Relaxed point defects in Zr6O11 (Pmm2)

Each is one defect in a periodic cell, named by the atoms that it adds and removes. Nearby atoms may have rearranged, and its site needn't be the most stable one. Unless it was free, the lattice is the bulk crystal's, which may come from another functional.

Zr in place of one O atom (O87Zr49, charge +4), loosely relaxed in r2SCAN:
136
Lattice="7.174 -7.2078 0 -7.174 -7.2078 0 0 0 -15.6119" pbc="T T T"
Zr 0.01 -10.996 -15.562
Zr 3.546 -7.438 -15.564
Zr -3.56 -7.299 -15.606
Zr 0.017 -3.649 -15.606
O 3.616 -5.531 -14.671
O -3.484 -9.139 -14.613
O -0.01 -9.052 -14.603
O -3.62 -5.457 -14.562
O 0.073 -5.503 -14.594
O 0.134 -1.769 -14.644
O 0.048 -12.894 -14.468
O 3.529 -9.223 -14.528
O 1.881 -3.791 -14.151
O -1.79 -7.244 -14.115
O -1.73 -3.766 -14.133
O -1.647 -10.928 -14.035
O 1.625 -10.883 -13.992
O 1.855 -7.338 -13.98
O 5.256 -7.395 -13.887
O -5.01 -7.379 -13.528
Zr -1.726 -9.046 -13.197
Zr 5.164 -5.491 -13.177
Zr 1.753 -5.558 -13.076
Zr -1.778 -5.53 -13.056
Zr 1.712 -9.134 -12.995
Zr -5.195 -5.374 -12.983
Zr 2.067 -2.181 -12.985
Zr -1.924 -2.118 -12.991
Zr 0.062 -0.185 -12.92
O 0.069 -2.417 -12.241
O -3.249 -9.705 -11.984
O -0.014 -5.541 -11.983
O -0.11 -9.195 -11.909
O 3.493 -9.041 -11.881
O 3.564 -5.552 -11.908
O -3.476 -5.368 -11.829
Zr 3.687 -10.647 -10.39
Zr 3.402 -7.122 -10.364
Zr -0.029 -7.048 -10.42
Zr -0.033 -3.447 -10.439
Zr -3.488 -6.977 -10.274
Zr 3.391 -3.516 -10.257
Zr 0.208 -10.633 -10.241
Zr -0.019 -14.244 -10.052
O -3.662 -8.868 -9.403
O -0.023 -5.307 -9.396
O 0.003 -8.855 -9.315
O 3.591 -8.895 -9.31
O -3.58 -5.256 -9.27
O 3.526 -5.342 -9.325
O 0.01 -1.725 -9.333
O 0.009 -12.4 -9.236
O -1.839 -10.692 -9.06
O 1.798 -10.674 -8.9
O -5.376 -7.052 -8.925
O -1.843 -7.1 -8.932
O 1.794 -7.11 -8.923
O 5.361 -7.073 -8.942
O -1.798 -3.49 -8.919
O 1.773 -3.505 -8.909
Zr -1.795 -8.932 -7.85
Zr -1.824 -12.464 -7.809
Zr -5.393 -8.889 -7.798
Zr 1.783 -8.873 -7.771
Zr 5.348 -8.907 -7.8
Zr -1.799 -5.267 -7.8
Zr 1.77 -5.312 -7.809
Zr 1.794 -12.478 -7.732
O -3.585 -8.93 -6.805
O -0.021 -8.924 -6.766
O -0.012 -5.315 -6.778
O 3.555 -5.277 -6.778
O -0.019 -1.654 -6.785
O -0.025 -12.545 -6.732
O 3.571 -8.93 -6.739
O -3.576 -5.295 -6.724
O -1.8 -10.728 -6.368
O 1.779 -10.74 -6.287
O -5.373 -7.111 -6.3
O -1.804 -7.126 -6.317
O 1.78 -7.121 -6.309
O 5.344 -7.1 -6.318
O -1.798 -3.499 -6.32
O 1.763 -3.483 -6.329
Zr -3.611 -10.754 -5.253
Zr -0.024 -14.354 -5.219
Zr -0.024 -10.77 -5.226
Zr 3.588 -10.774 -5.202
Zr -3.579 -7.157 -5.23
Zr -0.028 -7.17 -5.226
Zr 3.581 -7.157 -5.228
Zr -0.01 -3.546 -5.244
O -0.001 -12.54 -4.156
O -3.621 -8.951 -4.201
O 0.009 -8.975 -4.187
O 3.59 -8.944 -4.164
O -3.608 -5.379 -4.163
O 3.583 -5.355 -4.218
O -0.022 -5.347 -4.193
O -0.035 -1.765 -4.217
O -1.821 -10.76 -3.726
O 1.821 -10.771 -3.666
O -5.428 -7.169 -3.652
O -1.781 -7.186 -3.696
O 1.774 -7.168 -3.681
O 5.388 -7.155 -3.695
O -1.837 -3.58 -3.708
O 1.787 -3.566 -3.734
Zr -1.819 -12.545 -2.667
Zr -5.367 -8.989 -2.671
Zr 5.336 -8.979 -2.688
Zr -1.779 -5.377 -2.658
Zr 1.772 -5.351 -2.678
Zr 1.801 -12.561 -2.634
Zr -1.78 -8.98 -2.639
Zr 1.783 -8.96 -2.646
O 3.556 -5.283 -1.664
O -0.032 -1.745 -1.664
O -0.024 -12.685 -1.554
O -3.582 -9.069 -1.597
O 0.013 -8.989 -1.597
O 0.005 -5.479 -1.582
O -3.563 -5.422 -1.578
O 3.567 -9.112 -1.548
O -1.745 -10.849 -1.063
O -1.816 -7.258 -1.082
O 5.251 -7.231 -1.089
O -1.739 -3.631 -1.104
O 1.735 -3.577 -1.126
O 1.768 -10.918 -1.023
O -5.339 -7.248 -0.984
O 1.839 -7.248 -1.045
Zr -0.068 -0.091 -0.274
Zr 3.554 -3.702 -0.157
Zr -0.002 -7.271 -0.105
Zr -3.542 -3.719 -0.12

Zr in place of one O atom (O87Zr49, charge +6), loosely relaxed in r2SCAN:
136
Lattice="7.174 -7.2078 0 -7.174 -7.2078 0 0 0 -15.6119" pbc="T T T"
Zr -3.64 -10.751 -15.552
Zr 3.535 -7.276 -15.554
Zr -0.001 -0.081 -15.604
O -0.159 -12.616 -14.677
O -3.792 -5.411 -14.57
O 3.527 -9.127 -14.506
O -3.653 -8.898 -14.506
O -0.046 -8.937 -14.534
O 0.123 -5.41 -14.546
O 3.609 -5.41 -14.511
O -0.048 -1.886 -14.532
O -1.821 -7.108 -14.125
O -1.822 -3.714 -14.124
O 1.53 -10.814 -13.89
O -1.853 -10.745 -13.926
O 5.326 -7.282 -13.924
O -5.653 -7.215 -13.881
O 1.866 -7.232 -13.928
O 1.865 -3.589 -13.928
Zr 5.384 -5.409 -13.192
Zr -1.807 -8.851 -13.096
Zr -1.809 -1.971 -13.098
Zr 1.745 -12.618 -13.018
Zr -1.788 -5.412 -12.953
Zr 1.858 -5.411 -13.01
Zr 1.764 -9.027 -12.949
Zr 1.767 -1.797 -12.947
O -3.483 -9.15 -11.857
O 3.69 -8.881 -11.853
O -3.618 -5.417 -11.934
O 0.014 -5.426 -11.916
O -0.168 -12.616 -11.793
O -0.147 -9.143 -11.846
O 3.737 -5.412 -11.831
O -0.15 -1.686 -11.84
Zr -3.506 -7.18 -10.419
Zr -0.097 -7.189 -10.43
Zr 3.294 -7.234 -10.368
Zr -3.511 -3.619 -10.416
Zr -0.091 -3.598 -10.426
Zr 3.295 -3.575 -10.37
Zr 0.292 -10.827 -10.281
Zr -6.88 -7.187 -10.277
O -1.813 -10.786 -9.59
O 5.362 -7.236 -9.586
O -3.264 -5.402 -9.439
O -0.224 -5.399 -9.398
O 0.179 -9.083 -9.251
O -3.711 -9.044 -9.263
O 3.457 -8.972 -9.261
O 3.487 -5.405 -9.267
O 0.183 -1.727 -9.251
O 0.024 -12.613 -9.053
O 1.899 -10.954 -8.958
O -1.759 -7.387 -9.006
O -5.274 -7.063 -8.954
O 1.727 -7.116 -8.995
O 1.731 -3.69 -8.995
O -1.761 -3.415 -9.012
Zr 5.267 -5.406 -8.238
Zr -1.774 -9.215 -8.028
Zr 5.398 -8.804 -8.018
Zr -1.792 -5.403 -7.883
Zr -5.316 -9.057 -7.821
Zr 1.85 -8.956 -7.821
Zr 1.877 -5.403 -7.711
Zr 1.673 -12.611 -7.556
O -1.379 -11.026 -6.899
O 5.793 -6.991 -6.895
O -3.694 -5.402 -6.764
O 0.047 -5.401 -6.788
O -3.382 -9.207 -6.705
O -0.092 -8.871 -6.719
O 3.787 -8.806 -6.705
O 3.664 -5.404 -6.651
O -0.088 -1.935 -6.72
O 1.894 -10.562 -6.426
O -5.278 -7.453 -6.423
O 1.764 -7.237 -6.365
O -1.845 -7.007 -6.353
O -1.846 -3.79 -6.358
O 1.766 -3.568 -6.366
O 0.484 -12.612 -5.789
Zr -1.691 -12.612 -5.337
Zr 0.116 -10.48 -5.327
Zr -0.088 -7.143 -5.302
Zr -0.088 -3.664 -5.304
Zr 0.116 -0.327 -5.326
Zr -3.536 -7.168 -5.239
Zr -3.538 -3.64 -5.239
Zr 3.425 -7.312 -5.131
Zr 3.426 -3.493 -5.131
O 0.014 -5.403 -4.153
O 3.52 -9.108 -4.094
O -3.656 -8.906 -4.093
O 0.069 -8.837 -4.093
O -3.598 -5.405 -4.149
O 3.654 -5.403 -4.061
O 0.066 -1.971 -4.093
O -1.655 -10.835 -3.874
O 5.519 -7.18 -3.872
O 1.602 -10.894 -3.724
O -1.809 -7.206 -3.743
O -5.576 -7.122 -3.72
O -1.811 -3.604 -3.744
O 1.899 -7.198 -3.645
O 1.897 -3.608 -3.646
Zr -1.778 -9.016 -2.663
Zr -1.723 -5.405 -2.662
Zr -1.778 -1.794 -2.664
Zr 1.788 -9.052 -2.582
Zr -5.389 -8.964 -2.58
Zr -5.297 -5.404 -2.578
Zr 1.81 -5.403 -2.648
Zr 5.224 -5.405 -2.401
O -0.004 -12.605 -1.831
O -0.043 -9.147 -1.551
O -3.541 -8.98 -1.533
O 3.636 -9.038 -1.532
O -3.508 -5.409 -1.549
O 0.057 -5.408 -1.544
O -0.045 -1.668 -1.548
O 3.415 -5.406 -1.399
O -1.734 -7.207 -1.13
O -1.736 -3.609 -1.13
O -1.857 -10.891 -1.012
O 1.815 -10.839 -1.02
O 1.768 -7.379 -1.011
O -5.364 -7.18 -1.016
O 5.32 -7.126 -1.012
O 1.767 -3.436 -1.012
Zr -3.517 -7.176 -0.07
Zr -3.518 -3.644 -0.068
Zr 0.001 -10.741 -0.001
Zr 0.007 -7.17 -0.015
Zr 0.006 -3.65 -0.015

Zr in place of one O atom (O87Zr49, charge -2), loosely relaxed in r2SCAN:
136
Lattice="7.174 -7.2078 0 -7.174 -7.2078 0 0 0 -15.6119" pbc="T T T"
Zr 0.001 -11.001 -15.558
Zr 0 -7.321 -15.565
Zr 0 -3.689 -15.538
Zr -3.575 -7.327 -15.447
Zr 3.575 -7.326 -15.446
O -0.001 -1.791 -14.708
O 0 -9.135 -14.557
O 0.001 -5.544 -14.566
O -3.545 -5.445 -14.593
O 3.546 -5.445 -14.592
O 0 -12.783 -14.466
O -3.562 -9.166 -14.528
O 3.564 -9.166 -14.528
O -1.792 -10.9 -14.341
O 1.793 -10.9 -14.341
O -1.694 -3.736 -14.141
O 1.695 -3.735 -14.141
O -1.824 -7.332 -13.922
O 1.825 -7.332 -13.921
O -5.173 -7.301 -13.814
O 5.171 -7.3 -13.808
Zr 0 -0.214 -13.06
Zr -1.932 -12.452 -12.993
Zr 1.934 -12.452 -12.994
Zr -1.732 -9.275 -13.01
Zr 1.732 -9.274 -13.009
Zr -1.82 -5.497 -13.011
Zr 1.819 -5.496 -13.011
Zr -2.07 -2.133 -12.937
Zr 2.07 -2.133 -12.937
O 0 -2.283 -12.133
O 0 -5.264 -11.981
O -0.002 -8.659 -11.93
O -3.592 -5.836 -11.936
O 3.592 -5.828 -11.931
O -3.449 -8.718 -11.79
O 3.451 -8.715 -11.79
Zr -3.553 -10.69 -10.465
Zr 3.554 -10.684 -10.461
Zr 0.001 -7.119 -10.455
Zr 0 -3.563 -10.495
Zr 0 -10.664 -10.443
Zr -3.35 -7.133 -10.359
Zr 3.345 -7.132 -10.359
Zr 0.001 -14.282 -10.156
O 0.004 -12.446 -9.398
O -3.571 -5.266 -9.363
O 3.566 -5.269 -9.36
O -0.001 -1.743 -9.394
O -3.596 -8.979 -9.29
O 3.595 -8.973 -9.288
O -0.005 -8.889 -9.339
O -0.003 -5.361 -9.333
O -1.767 -10.721 -8.944
O 1.767 -10.716 -8.943
O -5.357 -7.112 -8.942
O 5.361 -7.11 -8.942
O -1.734 -3.52 -8.926
O 1.729 -3.523 -8.925
O -1.852 -7.141 -8.817
O 1.842 -7.142 -8.82
Zr -1.84 -12.506 -7.863
Zr 1.837 -12.505 -7.864
Zr -5.371 -8.942 -7.875
Zr 5.371 -8.94 -7.873
Zr -1.769 -5.281 -7.867
Zr 1.767 -5.282 -7.865
Zr -1.801 -8.967 -7.813
Zr 1.799 -8.966 -7.811
O -0.001 -12.542 -6.839
O 0 -9.001 -6.758
O -0.002 -5.363 -6.755
O -3.556 -5.342 -6.785
O 3.556 -5.342 -6.784
O 0 -1.693 -6.826
O -3.601 -8.963 -6.743
O 3.599 -8.963 -6.743
O -1.814 -10.774 -6.323
O 1.813 -10.775 -6.323
O -5.367 -7.125 -6.302
O 5.365 -7.128 -6.301
O -1.779 -3.534 -6.317
O 1.778 -3.537 -6.317
O -1.784 -7.205 -6.223
O 1.783 -7.202 -6.224
Zr 0 -14.391 -5.259
Zr -0.001 -10.78 -5.269
Zr -3.602 -10.777 -5.234
Zr 3.6 -10.778 -5.233
Zr -3.595 -7.185 -5.232
Zr -0.001 -7.187 -5.189
Zr 3.592 -7.185 -5.23
Zr -0.001 -3.584 -5.247
O -0.001 -1.788 -4.262
O 0 -12.567 -4.222
O -3.602 -8.972 -4.164
O 0.001 -8.998 -4.176
O 3.603 -8.973 -4.164
O -3.608 -5.384 -4.207
O 0.001 -5.366 -4.168
O 3.608 -5.383 -4.207
O -1.81 -10.773 -3.735
O 1.811 -10.773 -3.735
O -5.406 -7.186 -3.67
O 5.406 -7.185 -3.668
O -1.81 -3.591 -3.704
O 1.811 -3.59 -3.704
O -1.786 -7.181 -3.605
O 1.789 -7.181 -3.605
Zr -1.815 -12.56 -2.665
Zr 1.816 -12.56 -2.665
Zr -5.343 -8.998 -2.634
Zr -1.782 -9.003 -2.596
Zr 1.783 -9.003 -2.596
Zr 5.344 -8.999 -2.633
Zr -1.767 -5.367 -2.599
Zr 1.769 -5.366 -2.6
O 0.001 -1.685 -1.715
O 0.001 -12.66 -1.602
O 0 -8.918 -1.585
O 0.001 -5.462 -1.557
O -3.572 -5.311 -1.628
O 3.574 -5.312 -1.627
O -3.572 -9.071 -1.545
O 3.573 -9.071 -1.545
O -1.748 -10.833 -1.181
O 1.748 -10.833 -1.181
O -1.741 -3.577 -1.11
O 1.742 -3.578 -1.11
O -5.28 -7.203 -1.031
O -1.831 -7.226 -0.953
O 1.832 -7.227 -0.952
O 5.282 -7.204 -1.028
Zr 0.002 -0.054 -0.224
Zr -3.606 -3.686 -0.108
Zr 3.607 -3.687 -0.107

Zr in place of one O atom (O87Zr49, charge -4, atomic moments summing to 1.3 μB), loosely relaxed in r2SCAN:
136
Lattice="7.174 -7.2078 0 -7.174 -7.2078 0 0 0 -15.6119" pbc="T T T"
Zr 0.003 -7.291 -15.574
Zr 0.006 -10.979 -15.537
Zr -0.001 -3.672 -15.521
Zr -3.575 -7.29 -15.418
Zr 3.575 -7.292 -15.419
O -0.029 -1.764 -14.707
O -0.007 -9.095 -14.588
O 0.01 -5.531 -14.568
O -3.548 -5.41 -14.581
O 3.534 -5.407 -14.584
O 0.007 -12.763 -14.469
O -3.579 -9.148 -14.54
O 3.598 -9.146 -14.547
O -1.787 -10.879 -14.36
O 1.788 -10.859 -14.349
O -1.68 -3.724 -14.143
O 1.675 -3.702 -14.14
O -1.856 -7.294 -13.936
O 1.859 -7.3 -13.934
O -5.164 -7.277 -13.805
O 5.161 -7.26 -13.791
Zr -1.908 -12.403 -12.951
Zr 1.906 -12.403 -12.953
Zr -1.74 -9.249 -13.024
Zr 1.73 -9.24 -12.991
Zr -1.831 -5.464 -12.982
Zr 1.835 -5.457 -12.996
Zr 0.001 -0.173 -13.042
Zr -2.046 -2.111 -12.933
Zr 2.061 -2.109 -12.912
O 0.004 -2.302 -12.144
O -0.027 -8.6 -12.003
O 0.006 -5.245 -11.982
O -3.591 -5.766 -11.883
O 3.592 -5.761 -11.873
O -3.428 -8.688 -11.82
O 3.461 -8.682 -11.833
Zr -3.47 -10.773 -10.557
Zr 0.03 -10.772 -10.557
Zr 3.442 -10.761 -10.575
Zr -0.006 -3.586 -10.476
Zr 0.005 -7.182 -10.449
Zr 3.332 -7.17 -10.35
Zr -3.352 -7.153 -10.343
Zr 0.007 -14.274 -10.15
O 0.002 -1.737 -9.412
O 0.005 -12.487 -9.279
O -3.593 -9.03 -9.317
O 3.596 -9.024 -9.309
O -0.022 -8.945 -9.348
O -0.004 -5.411 -9.345
O -3.539 -5.285 -9.319
O 3.522 -5.301 -9.326
O -1.782 -10.77 -8.937
O 1.769 -10.76 -8.93
O -5.335 -7.135 -8.939
O 5.346 -7.131 -8.943
O 1.66 -3.552 -8.892
O -1.657 -3.544 -8.896
O -1.862 -7.177 -8.806
O 1.83 -7.183 -8.82
Zr -1.825 -12.529 -7.872
Zr 1.829 -12.531 -7.866
Zr -5.359 -8.978 -7.9
Zr -1.79 -9.021 -7.854
Zr 1.791 -9.019 -7.853
Zr 5.357 -8.972 -7.898
Zr -1.781 -5.304 -7.879
Zr 1.775 -5.313 -7.87
O -0.004 -12.576 -6.779
O -3.595 -8.982 -6.754
O 0.004 -9.018 -6.765
O 3.584 -8.979 -6.754
O -3.557 -5.366 -6.758
O -0.007 -5.371 -6.754
O 3.563 -5.363 -6.764
O 0.003 -1.724 -6.837
O -1.807 -10.788 -6.321
O 1.809 -10.799 -6.32
O 5.365 -7.161 -6.293
O -5.367 -7.15 -6.293
O 1.788 -3.559 -6.305
O -1.792 -3.546 -6.307
O -1.781 -7.217 -6.217
O 1.781 -7.195 -6.224
Zr -0.001 -14.391 -5.264
Zr -0.001 -10.789 -5.267
Zr -0.002 -3.584 -5.267
Zr -3.596 -10.783 -5.241
Zr 3.595 -10.785 -5.239
Zr -3.589 -7.185 -5.244
Zr -0.001 -7.182 -5.204
Zr 3.588 -7.183 -5.243
O -0.003 -1.796 -4.265
O 0.002 -12.574 -4.198
O -3.596 -8.975 -4.172
O 0.001 -8.997 -4.188
O 3.6 -8.975 -4.174
O -3.612 -5.388 -4.195
O 0.002 -5.363 -4.169
O 3.612 -5.386 -4.198
O -1.803 -10.774 -3.736
O 1.807 -10.774 -3.734
O -5.404 -7.188 -3.662
O 5.405 -7.185 -3.66
O -1.816 -3.591 -3.7
O 1.817 -3.588 -3.699
O -1.786 -7.175 -3.603
O 1.791 -7.176 -3.606
Zr -1.811 -12.56 -2.656
Zr 1.816 -12.562 -2.655
Zr -5.342 -9.001 -2.632
Zr -1.782 -9.001 -2.602
Zr 1.788 -9.001 -2.603
Zr 5.346 -9.002 -2.633
Zr -1.771 -5.367 -2.595
Zr 1.773 -5.365 -2.597
O 0.001 -1.659 -1.718
O 0.002 -12.643 -1.593
O -3.571 -9.054 -1.557
O 3.574 -9.053 -1.56
O 0.004 -8.887 -1.607
O 0.001 -5.444 -1.559
O -3.571 -5.297 -1.621
O 3.575 -5.29 -1.625
O -1.744 -10.81 -1.191
O 1.751 -10.816 -1.188
O -1.741 -3.557 -1.111
O 1.741 -3.557 -1.109
O -5.281 -7.18 -1.024
O -1.834 -7.202 -0.958
O 1.839 -7.198 -0.96
O 5.283 -7.175 -1.02
Zr 0.001 -0.031 -0.213
Zr -3.611 -3.666 -0.093
Zr 3.614 -3.664 -0.1

Zr in place of one O atom (O87Zr49, charge +3, atomic moments summing to 0.6 μB), loosely relaxed in r2SCAN:
136
Lattice="7.174 -7.2078 0 -7.174 -7.2078 0 0 0 -15.6119" pbc="T T T"
Zr 0.016 -10.984 -15.573
Zr -3.564 -7.304 -15.581
Zr 0.019 -3.646 -15.605
Zr 3.572 -7.38 -15.549
O -3.496 -9.148 -14.614
O -0.002 -9.058 -14.606
O 0.038 -5.496 -14.6
O 3.627 -5.503 -14.64
O -3.595 -5.449 -14.575
O 0.133 -1.77 -14.645
O 0.076 -12.853 -14.484
O 3.544 -9.179 -14.537
O 1.854 -3.791 -14.155
O -1.668 -10.908 -14.07
O -1.798 -7.263 -14.068
O -1.74 -3.741 -14.125
O 1.679 -10.855 -14.029
O 1.83 -7.314 -13.996
O 5.255 -7.359 -13.869
O -5.008 -7.366 -13.577
Zr -1.72 -9.069 -13.169
Zr -1.781 -5.511 -13.058
Zr 1.757 -5.54 -13.06
Zr 5.216 -5.433 -13.078
Zr 1.72 -9.112 -13.013
Zr -5.21 -5.356 -13.003
Zr 2.035 -2.163 -13.007
Zr -1.926 -2.083 -12.992
Zr 0.068 -0.178 -12.942
O 0.056 -2.406 -12.226
O -3.314 -9.558 -11.968
O -0.015 -5.533 -11.993
O -0.075 -9.042 -11.907
O 3.484 -9.023 -11.876
O 3.542 -5.593 -11.916
O -3.5 -5.381 -11.841
Zr 3.67 -10.671 -10.395
Zr -0.031 -7.08 -10.441
Zr 3.374 -7.14 -10.374
Zr -0.014 -3.477 -10.448
Zr 0.124 -10.65 -10.282
Zr -3.476 -7 -10.299
Zr 3.433 -3.528 -10.296
Zr -0.024 -14.26 -10.055
O -3.65 -8.88 -9.406
O -0.017 -5.321 -9.403
O -0.018 -12.415 -9.253
O -0.033 -8.88 -9.327
O 3.578 -8.919 -9.315
O 3.532 -5.364 -9.336
O -3.587 -5.274 -9.288
O 0.016 -1.751 -9.344
O -1.861 -10.7 -8.986
O 1.771 -10.695 -8.917
O -5.387 -7.067 -8.92
O -1.849 -7.104 -8.918
O 1.78 -7.135 -8.918
O 5.367 -7.1 -8.926
O -1.804 -3.505 -8.92
O 1.8 -3.52 -8.914
Zr -1.831 -12.483 -7.808
Zr 1.789 -12.483 -7.754
Zr -5.391 -8.908 -7.813
Zr -1.803 -8.929 -7.839
Zr 1.781 -8.91 -7.787
Zr 5.345 -8.923 -7.806
Zr -1.799 -5.28 -7.81
Zr 1.771 -5.325 -7.828
O -3.593 -8.935 -6.798
O -0.022 -8.935 -6.768
O -0.011 -5.323 -6.786
O 3.549 -5.292 -6.777
O -0.018 -1.667 -6.795
O -0.026 -12.552 -6.741
O 3.567 -8.943 -6.745
O -3.58 -5.3 -6.738
O -1.806 -10.739 -6.335
O 1.777 -10.747 -6.294
O -5.377 -7.117 -6.295
O -1.804 -7.133 -6.302
O 1.777 -7.135 -6.304
O 5.343 -7.116 -6.307
O -1.796 -3.509 -6.315
O 1.764 -3.494 -6.328
Zr -0.022 -14.36 -5.223
Zr -3.614 -10.76 -5.25
Zr -0.027 -10.771 -5.228
Zr 3.585 -10.778 -5.209
Zr -3.589 -7.164 -5.23
Zr -0.022 -7.176 -5.225
Zr 3.573 -7.162 -5.229
Zr -0.007 -3.555 -5.245
O -0.002 -12.545 -4.163
O -3.619 -8.957 -4.199
O 0.01 -8.977 -4.187
O 3.595 -8.951 -4.169
O -3.61 -5.382 -4.172
O -0.013 -5.355 -4.196
O 3.588 -5.359 -4.212
O -0.032 -1.771 -4.222
O -1.816 -10.76 -3.712
O 1.822 -10.772 -3.672
O -1.783 -7.186 -3.679
O 1.784 -7.172 -3.674
O 5.393 -7.161 -3.687
O -1.833 -3.586 -3.703
O 1.791 -3.57 -3.724
O -5.424 -7.173 -3.649
Zr -1.81 -12.549 -2.668
Zr -5.36 -8.991 -2.661
Zr 5.347 -8.982 -2.682
Zr 1.781 -5.356 -2.667
Zr 1.81 -12.562 -2.637
Zr -1.776 -8.978 -2.628
Zr 1.796 -8.965 -2.636
Zr -1.777 -5.378 -2.648
O -0.021 -1.747 -1.66
O -0.016 -12.675 -1.563
O -3.578 -9.058 -1.596
O 3.579 -9.103 -1.556
O 0.019 -8.976 -1.597
O 0.011 -5.475 -1.587
O -3.562 -5.402 -1.585
O 3.569 -5.305 -1.646
O -1.74 -10.844 -1.073
O -1.812 -7.249 -1.051
O 5.273 -7.231 -1.081
O -1.739 -3.628 -1.098
O 1.75 -3.586 -1.119
O 1.773 -10.899 -1.041
O -5.332 -7.239 -0.985
O 1.848 -7.24 -1.038
Zr -0.053 -0.073 -0.252
Zr 0.014 -7.268 -0.087
Zr -3.546 -3.698 -0.107
Zr 3.574 -3.713 -0.132

Zr in place of one O atom (O87Zr49, charge +1, atomic moments summing to 0.6 μB), loosely relaxed in r2SCAN:
136
Lattice="7.174 -7.2078 0 -7.174 -7.2078 0 0 0 -15.6119" pbc="T T T"
Zr 0 -3.658 -15.576
Zr -3.568 -7.322 -15.532
Zr 3.568 -7.322 -15.533
O -3.584 -9.137 -14.577
O 0 -9.121 -14.582
O 3.585 -9.136 -14.578
O -3.569 -5.474 -14.609
O 0 -5.51 -14.592
O 3.57 -5.474 -14.609
O 0.001 -1.776 -14.637
O 0.001 -12.766 -14.479
O -1.834 -10.86 -14.171
O 1.834 -10.859 -14.171
O -1.773 -3.752 -14.109
O 1.774 -3.753 -14.109
O -1.792 -7.314 -13.992
O 1.792 -7.314 -13.992
O -5.149 -7.304 -13.76
O 5.15 -7.304 -13.761
Zr -1.71 -9.159 -13.057
Zr 1.709 -9.158 -13.057
Zr -1.773 -5.529 -13.039
Zr 1.773 -5.529 -13.039
Zr -5.269 -5.326 -13.024
Zr 5.269 -5.327 -13.024
Zr -1.951 -2.072 -13.011
Zr 1.951 -2.072 -13.011
Zr 0 -0.149 -12.948
O 0 -2.352 -12.176
O 0 -5.431 -11.977
O -3.45 -9.069 -11.889
O 3.45 -9.072 -11.891
O 0 -8.724 -11.941
O -3.554 -5.535 -11.923
O 3.554 -5.538 -11.923
Zr 0 -10.707 -10.455
Zr -0.001 -3.518 -10.451
Zr -3.609 -10.668 -10.375
Zr 3.608 -10.67 -10.376
Zr -3.385 -7.078 -10.385
Zr 0 -7.11 -10.435
Zr 3.385 -7.077 -10.384
Zr -0.001 -14.269 -10.05
O 0 -8.938 -9.38
O -3.56 -5.331 -9.364
O 0 -5.314 -9.367
O 3.56 -5.33 -9.364
O -0.001 -1.776 -9.357
O -0.001 -12.406 -9.313
O -3.6 -8.895 -9.349
O 3.599 -8.896 -9.35
O -1.849 -10.714 -8.902
O 1.849 -10.715 -8.902
O -5.396 -7.1 -8.898
O -1.798 -7.131 -8.905
O 1.797 -7.13 -8.905
O 5.393 -7.1 -8.899
O -1.836 -3.516 -8.911
O 1.835 -3.515 -8.911
Zr -1.816 -12.491 -7.814
Zr 1.815 -12.491 -7.814
Zr -5.364 -8.929 -7.825
Zr -1.785 -8.942 -7.83
Zr 1.784 -8.942 -7.831
Zr 5.363 -8.929 -7.826
Zr -1.781 -5.3 -7.846
Zr 1.78 -5.3 -7.846
O 0 -12.577 -6.775
O -3.574 -8.965 -6.769
O 3.574 -8.966 -6.769
O 0 -8.948 -6.776
O -3.566 -5.313 -6.78
O 0 -5.339 -6.78
O 3.565 -5.312 -6.78
O -0.001 -1.689 -6.802
O -1.786 -10.764 -6.296
O 1.786 -10.764 -6.296
O -1.791 -7.152 -6.284
O 1.79 -7.153 -6.284
O -5.357 -7.147 -6.283
O 5.356 -7.146 -6.283
O -1.78 -3.521 -6.308
O 1.78 -3.521 -6.308
Zr -0.001 -14.386 -5.235
Zr -3.593 -10.781 -5.235
Zr 0 -10.787 -5.229
Zr 3.593 -10.781 -5.235
Zr -3.58 -7.183 -5.23
Zr 0 -7.183 -5.225
Zr 3.579 -7.184 -5.231
Zr 0 -3.575 -5.244
O 0 -12.569 -4.181
O -3.6 -8.972 -4.18
O 0 -8.987 -4.185
O 3.6 -8.972 -4.181
O -3.606 -5.386 -4.2
O 0 -5.368 -4.185
O 3.606 -5.386 -4.2
O 0.001 -1.79 -4.219
O -1.811 -10.78 -3.692
O 1.811 -10.78 -3.692
O -5.404 -7.189 -3.654
O -1.786 -7.188 -3.653
O 1.786 -7.188 -3.653
O 5.405 -7.189 -3.654
O -1.812 -3.593 -3.696
O 1.813 -3.593 -3.696
Zr -1.818 -12.573 -2.655
Zr 1.818 -12.573 -2.655
Zr -5.356 -9.006 -2.65
Zr 5.356 -9.006 -2.65
Zr -1.788 -8.99 -2.621
Zr 1.788 -8.99 -2.621
Zr -1.774 -5.378 -2.632
Zr 1.774 -5.378 -2.632
O 0 -1.728 -1.65
O 0 -12.675 -1.576
O -3.578 -9.089 -1.575
O 3.578 -9.089 -1.575
O 0 -8.992 -1.581
O 0 -5.496 -1.574
O -3.565 -5.346 -1.617
O 3.565 -5.347 -1.617
O -1.755 -10.869 -1.096
O 1.755 -10.868 -1.096
O -1.736 -3.604 -1.089
O 1.736 -3.605 -1.089
O -1.824 -7.258 -1.013
O 1.824 -7.258 -1.014
O -5.304 -7.221 -1.017
O 5.304 -7.221 -1.018
Zr 0 -0.054 -0.22
Zr -3.582 -3.697 -0.092
Zr 3.582 -3.697 -0.092
Zr 0 -10.958 -0.003
Zr 0 -7.289 -0.033
